Relaxed point defects in Ba2Si3O8 (P21)

Each is one defect in a periodic cell, named by the atoms that it adds and removes. Nearby atoms may have rearranged, and its site needn't be the most stable one. Unless it was free, the lattice is the bulk crystal's, which may come from another functional.

One O vacancy (Ba16O63Si24, charge +2), relaxed in HSE06:
103
Lattice="0 -9.3852 0 -12.4704 0 -0.0032 0.8555 0 -13.9656" pbc="T T T"
O -2.117 -7.258 -13.662
O -2.074 -2.434 -13.662
Ba -7.219 -7.285 -13.352
Ba -7.21 -2.57 -13.395
O 0.387 -6.991 -12.858
O 0.425 -2.312 -12.802
O -5.887 -4.95 -12.67
O -5.828 -0.216 -12.701
Ba -10.703 -4.724 -12.476
Si -1.109 -7.349 -12.421
Si -1.092 -2.62 -12.411
Ba -10.713 -0.002 -12.448
O -1.011 -8.874 -11.76
O -1.093 -4.187 -11.846
O -9.171 -7.253 -11.678
O -9.17 -2.621 -11.643
O -3.58 -4.748 -11.477
O -3.525 -0.006 -11.528
Si -5.138 -9.226 -11.327
Si -5.194 -4.565 -11.304
O -1.646 -6.536 -11.081
O -1.636 -1.844 -11.056
O -5.498 -2.992 -10.967
O -5.498 -7.673 -10.94
Si -2.102 -4.99 -10.825
Si -2.084 -0.292 -10.81
Si -9.111 -6.883 -10.145
Si -9.084 -2.207 -10.125
O -5.556 -0.631 -9.968
O -9.621 -5.346 -9.946
O -5.638 -5.329 -9.93
O -9.638 -0.68 -9.941
Si -5.998 -6.889 -9.594
Si -5.947 -2.18 -9.623
O -7.624 -7.034 -9.488
O -7.572 -2.278 -9.517
O -2.066 -9.369 -9.264
O -2.031 -4.668 -9.284
O -10.114 -7.705 -9.146
O -9.995 -3.019 -9.019
Si -10.104 -9.263 -8.568
Ba -0.527 -7.228 -8.524
Si -10.094 -4.613 -8.54
Ba -0.505 -2.528 -8.525
O -5.397 -7.27 -8.182
O -11.62 -4.89 -8.161
O -5.326 -2.559 -8.225
O -11.607 -0.205 -8.137
Ba -3.971 -4.769 -7.494
Ba -3.986 -0.104 -7.475
O -9.077 -0.038 -7.351
O -9.112 -4.897 -7.308
Ba -7.832 -2.489 -6.774
Ba -7.736 -7.166 -6.676
O -2.606 -7.09 -6.708
O -2.525 -2.397 -6.624
O -0.13 -7.335 -5.754
O -6.308 -4.563 -5.819
O 0.001 -2.621 -5.818
O -6.301 -0.475 -5.68
Ba -11.197 -4.972 -5.456
Ba -11.128 -0.226 -5.455
Si -1.658 -6.99 -5.428
Si -1.502 -2.269 -5.405
O -9.604 -7.131 -4.804
O -1.6 -5.452 -4.788
O -1.429 -0.73 -4.759
O -9.483 -2.326 -4.711
O -4.044 -4.631 -4.485
Si -5.6 -4.271 -4.467
O -3.98 -0.456 -4.473
Si -5.523 -0.852 -4.393
O -2.295 -7.795 -4.121
O -1.995 -3.054 -4.026
O -5.748 -2.632 -3.949
Si -2.535 -9.373 -3.812
Si -2.545 -4.568 -3.8
Si -9.542 -7.403 -3.26
O -6.287 -5.051 -3.183
Si -9.478 -2.691 -3.183
O -9.915 -4.247 -2.978
O -9.837 -8.951 -2.912
O -6.139 -0.568 -2.893
O -8.009 -7.06 -2.695
O -8.006 -2.508 -2.451
Si -6.68 -6.33 -2.354
Si -6.46 -2.126 -2.426
O -10.556 -6.579 -2.295
O -2.53 -4.936 -2.269
O -2.473 -0.247 -2.26
O -10.505 -1.884 -2.198
Ba -0.92 -7.079 -1.58
Si -10.446 -5.052 -1.625
Si -10.427 -0.343 -1.565
Ba -0.838 -2.34 -1.542
O -11.941 -9.347 -1.22
O -5.816 -6.836 -1.194
O -11.94 -4.676 -1.204
O -5.729 -2.58 -1.131
O -9.391 -4.996 -0.427
Ba -4.318 -0.179 -0.358
Ba -4.226 -4.772 -0.252
O -9.452 -0.234 -0.305

One O vacancy (Ba16O63Si24, charge +1, atomic moments summing to 0.5 μB), relaxed in HSE06:
103
Lattice="0 -9.3852 0 -12.4704 0 -0.0032 0.8555 0 -13.9656" pbc="T T T"
O -2.093 -7.286 -13.666
O -2.086 -2.579 -13.664
Ba -7.219 -7.251 -13.462
Ba -7.196 -2.559 -13.482
O 0.387 -6.992 -12.785
O 0.4 -2.294 -12.808
O -5.851 -4.949 -12.676
O -5.849 -0.254 -12.726
Ba -10.698 -9.383 -12.439
Si -1.121 -7.365 -12.4
Ba -10.68 -4.687 -12.43
Si -1.101 -2.667 -12.406
O -1.011 -4.2 -11.763
O -1.036 -8.889 -11.735
O -9.14 -7.24 -11.657
O -9.119 -2.554 -11.673
O -3.538 -4.687 -11.53
O -3.562 -0.054 -11.52
Si -5.178 -9.258 -11.345
Si -5.154 -4.55 -11.315
O -1.696 -6.553 -11.076
O -1.672 -1.867 -11.071
O -5.503 -7.693 -10.989
O -5.508 -3.003 -10.917
Si -2.097 -4.993 -10.822
Si -2.117 -0.318 -10.806
Si -9.062 -6.866 -10.126
Si -9.074 -2.18 -10.141
O -5.642 -0.635 -9.982
O -5.542 -5.355 -9.947
O -9.583 -5.333 -9.909
O -9.567 -0.634 -9.943
Si -5.943 -6.907 -9.625
Si -5.986 -2.182 -9.585
O -7.568 -6.994 -9.486
O -7.608 -2.346 -9.442
O -2.046 -4.693 -9.275
O -2.086 -0.017 -9.255
O -10.111 -2.984 -9.152
O -10.029 -7.684 -9.08
Si -10.065 -9.266 -8.557
Si -10.097 -4.534 -8.552
Ba -0.494 -7.213 -8.535
Ba -0.521 -2.526 -8.535
O -5.322 -7.312 -8.232
O -5.354 -2.5 -8.17
O -11.591 -0.185 -8.185
O -11.605 -4.874 -8.146
Ba -3.973 -4.787 -7.473
Ba -3.943 -0.055 -7.405
O -9.107 -4.68 -7.303
O -9.084 -0.104 -7.313
Ba -7.755 -7.081 -6.686
O -2.516 -7.1 -6.654
O -2.573 -2.445 -6.698
Ba -7.693 -2.468 -6.585
O -6.285 -4.917 -5.881
O 0.004 -7.224 -5.832
O -0.068 -2.484 -5.799
Si -1.607 -2.211 -5.451
Ba -11.122 -0.194 -5.472
O -6.537 -9.208 -5.442
Si -1.509 -6.899 -5.43
Ba -11.134 -4.846 -5.433
O -1.506 -5.336 -4.854
O -1.717 -0.631 -4.941
O -9.541 -7.014 -4.711
O -9.54 -2.35 -4.686
O -4.007 -4.696 -4.607
Si -5.625 -4.64 -4.481
O -4.112 -9.111 -4.441
Si -5.687 -9.186 -4.135
O -2.074 -2.984 -4.061
O -1.973 -7.67 -4.031
Si -2.551 -4.536 -3.872
O -6.061 -3.16 -3.938
Si -2.57 -9.172 -3.835
O -6.026 -5.714 -3.313
Si -9.502 -7.399 -3.186
Si -9.497 -2.658 -3.138
O -9.999 -8.931 -2.956
O -9.9 -4.222 -2.9
O -5.999 -0.777 -2.896
Si -6.404 -7.102 -2.618
Si -6.438 -2.343 -2.578
O -7.991 -7.3 -2.523
O -8.054 -2.372 -2.416
O -2.529 -4.917 -2.34
O -2.513 -0.234 -2.329
O -10.47 -6.569 -2.167
O -10.578 -1.868 -2.192
Si -10.445 -5.021 -1.554
Ba -0.905 -2.362 -1.556
Si -10.513 -0.32 -1.576
Ba -0.9 -7.027 -1.531
O -5.672 -7.382 -1.266
O -12.026 -9.351 -1.191
O -11.967 -4.677 -1.193
O -5.758 -2.766 -1.225
Ba -4.346 -4.923 -0.385
Ba -4.353 -0.292 -0.388
O -9.467 -4.899 -0.298
O -9.52 -0.172 -0.335

One O vacancy (Ba16O63Si24), relaxed in HSE06:
103
Lattice="0 -9.3852 0 -12.4704 0 -0.0032 0.8555 0 -13.9656" pbc="T T T"
O -2.087 -7.288 -13.664
O -2.088 -2.564 -13.667
Ba -7.184 -7.24 -13.552
Ba -7.189 -2.553 -13.511
O 0.391 -6.993 -12.773
O 0.398 -2.287 -12.792
O -5.873 -4.933 -12.682
O -5.867 -0.259 -12.718
Ba -10.683 -9.373 -12.435
Si -1.12 -7.364 -12.395
Ba -10.676 -4.685 -12.427
Si -1.112 -2.657 -12.407
O -1.02 -4.188 -11.758
O -1.038 -8.88 -11.713
O -9.118 -7.237 -11.663
O -9.101 -2.557 -11.67
O -3.552 -4.7 -11.548
O -3.568 -0.05 -11.531
Si -5.184 -9.258 -11.346
Si -5.166 -4.547 -11.324
O -1.696 -6.543 -11.076
O -1.68 -1.86 -11.067
O -5.503 -7.692 -10.989
O -5.505 -2.998 -10.916
Si -2.112 -4.986 -10.83
Si -2.132 -0.312 -10.799
Si -9.053 -6.874 -10.13
Si -9.067 -2.187 -10.137
O -5.565 -5.351 -9.96
O -5.642 -0.635 -9.978
O -9.566 -5.339 -9.903
O -9.569 -0.643 -9.94
Si -5.945 -6.907 -9.627
Si -5.983 -2.183 -9.582
O -7.568 -7.017 -9.468
O -7.604 -2.344 -9.428
O -2.071 -4.684 -9.282
O -10.114 -2.995 -9.164
O -2.115 -0.014 -9.247
O -10.043 -7.693 -9.105
Si -10.074 -9.267 -8.559
Ba -0.514 -7.223 -8.537
Si -10.085 -4.539 -8.547
Ba -0.531 -2.529 -8.528
O -5.303 -7.298 -8.24
O -11.599 -4.884 -8.156
O -5.345 -2.511 -8.172
O -11.601 -0.187 -8.191
Ba -3.986 -4.797 -7.449
O -9.1 -4.672 -7.296
O -9.098 -0.099 -7.312
Ba -3.991 -0.061 -7.324
O -2.513 -7.083 -6.653
O -2.563 -2.441 -6.686
Ba -7.711 -7.129 -6.646
Ba -7.63 -2.414 -6.516
O 0.004 -7.224 -5.84
O -6.266 -4.981 -5.845
O -0.059 -2.487 -5.799
O -6.439 -9.28 -5.523
Ba -11.121 -0.182 -5.459
Si -1.506 -6.896 -5.427
Ba -11.109 -4.853 -5.442
Si -1.595 -2.205 -5.439
O -1.689 -0.63 -4.918
O -1.493 -5.334 -4.848
O -9.546 -7.028 -4.706
O -9.548 -2.343 -4.688
O -3.997 -4.696 -4.601
O -4.109 -9.135 -4.444
Si -5.624 -4.685 -4.433
Si -5.729 -9.035 -4.119
O -2.061 -2.986 -4.053
O -1.97 -7.668 -4.035
O -6.073 -3.184 -3.956
Si -2.545 -4.537 -3.868
Si -2.592 -9.169 -3.839
Si -9.464 -7.386 -3.17
O -5.98 -5.699 -3.22
Si -9.499 -2.656 -3.14
O -6.014 -0.785 -2.956
O -9.984 -8.921 -2.942
O -9.928 -4.215 -2.908
Si -6.334 -7.223 -2.704
Si -6.43 -2.323 -2.617
O -7.978 -7.246 -2.515
O -8.056 -2.388 -2.427
O -2.519 -4.918 -2.336
O -2.496 -0.211 -2.323
O -10.479 -6.565 -2.171
O -10.58 -1.862 -2.195
Si -10.462 -5.019 -1.56
Si -10.507 -0.316 -1.575
Ba -0.911 -7.036 -1.531
Ba -0.93 -2.352 -1.545
O -12.018 -9.347 -1.181
O -5.725 -7.379 -1.236
O -11.983 -4.678 -1.19
O -5.764 -2.749 -1.248
Ba -4.434 -4.984 -0.465
Ba -4.407 -0.268 -0.444
O -9.49 -4.877 -0.301
O -9.518 -0.186 -0.328

One Si vacancy (Ba16O64Si23), relaxed in r2SCAN:
103
Lattice="0 -9.3852 0 -12.4704 -18.7705 -0.0032 0.8555 -18.7705 -13.9656" pbc="T T T"
O -2.078 -30.651 -13.679
O -2.137 -26.016 -13.683
Ba -7.141 -35.56 -13.498
Ba -7.143 -30.576 -13.464
O 0.369 -25.715 -12.784
O -5.989 -33.087 -12.732
O -5.868 -28.416 -12.697
O 0.406 -21.083 -12.746
Ba -10.728 -37.503 -12.393
Si -1.149 -26.113 -12.434
Si -1.128 -21.416 -12.406
Ba -10.791 -42.219 -12.264
O -1.036 -27.652 -11.781
O -1.092 -22.975 -11.804
O -9.106 -35.358 -11.689
O -9.063 -30.836 -11.635
O -3.548 -28.226 -11.57
O -3.626 -23.532 -11.614
Si -5.241 -32.727 -11.378
Si -5.149 -28.044 -11.329
O -1.724 -25.329 -11.084
O -5.529 -31.159 -10.981
O -5.475 -26.474 -10.994
O -1.662 -20.632 -11.046
Si -2.185 -23.777 -10.86
Si -2.108 -19.075 -10.823
Si -9.039 -35.064 -10.131
Si -9.043 -30.414 -10.108
O -9.573 -28.872 -9.962
O -5.594 -28.819 -9.966
O -5.649 -24.123 -10.002
O -9.53 -33.53 -9.867
Si -5.948 -30.381 -9.596
Si -5.939 -25.691 -9.628
O -7.559 -25.886 -9.467
O -7.57 -30.52 -9.408
O -2.152 -23.44 -9.319
O -2.102 -18.745 -9.28
O -10.069 -35.915 -9.176
O -10.069 -31.207 -9.096
Si -10.071 -28.089 -8.576
Si -10.072 -32.767 -8.487
Ba -0.492 -21.36 -8.496
Ba -0.51 -16.638 -8.518
O -5.252 -26.057 -8.256
O -11.598 -37.776 -8.195
O -11.605 -33.097 -8.169
O -5.276 -21.371 -8.218
Ba -3.965 -23.605 -7.378
Ba -3.958 -18.915 -7.361
O -9.078 -28.294 -7.342
O -9.093 -32.944 -7.24
O -2.507 -21.241 -6.661
Ba -7.578 -25.989 -6.581
O -2.544 -16.493 -6.63
Ba -7.628 -21.293 -6.515
O -0.022 -16.651 -5.85
O 0.01 -11.905 -5.779
O -6.243 -23.712 -5.726
O -6.29 -19.052 -5.717
Ba -11.049 -28.34 -5.424
Si -1.524 -16.306 -5.411
Si -1.522 -11.607 -5.423
Ba -11.062 -33.178 -5.236
O -1.609 -10.021 -4.913
O -9.379 -26.038 -4.835
O -1.514 -14.734 -4.839
O -9.503 -21.241 -4.586
O -4.065 -18.621 -4.463
O -4.004 -14.077 -4.403
Si -5.636 -23.336 -4.316
Si -5.697 -18.61 -4.318
O -6.026 -21.781 -3.962
O -6.217 -17.095 -3.97
O -1.989 -17.064 -4.008
O -2.005 -12.364 -4.027
Si -2.551 -18.59 -3.84
Si -2.491 -13.908 -3.804
Si -9.635 -26.112 -3.255
Si -9.474 -21.426 -3.018
O -6.071 -19.437 -2.954
O -6.131 -14.741 -2.972
O -11 -25.412 -2.866
O -9.792 -27.714 -2.839
O -9.911 -23.003 -2.728
Si -6.411 -20.994 -2.582
Si -6.629 -16.268 -2.615
O -8.255 -16.272 -2.402
O -8.026 -21.127 -2.314
O -2.348 -14.242 -2.259
O -2.463 -9.653 -2.327
O -10.566 -20.601 -2.127
Ba -0.668 -6.937 -1.604
Si -10.434 -19.057 -1.516
Ba -0.853 -11.665 -1.532
O -5.917 -16.702 -1.258
O -10.147 -23.211 -1.236
O -5.697 -12 -1.225
O -11.944 -28.06 -1.12
O -11.513 -23.185 -0.955
Ba -4.403 -14.316 -0.511
Ba -4.364 -9.56 -0.499
O -9.48 -18.977 -0.222
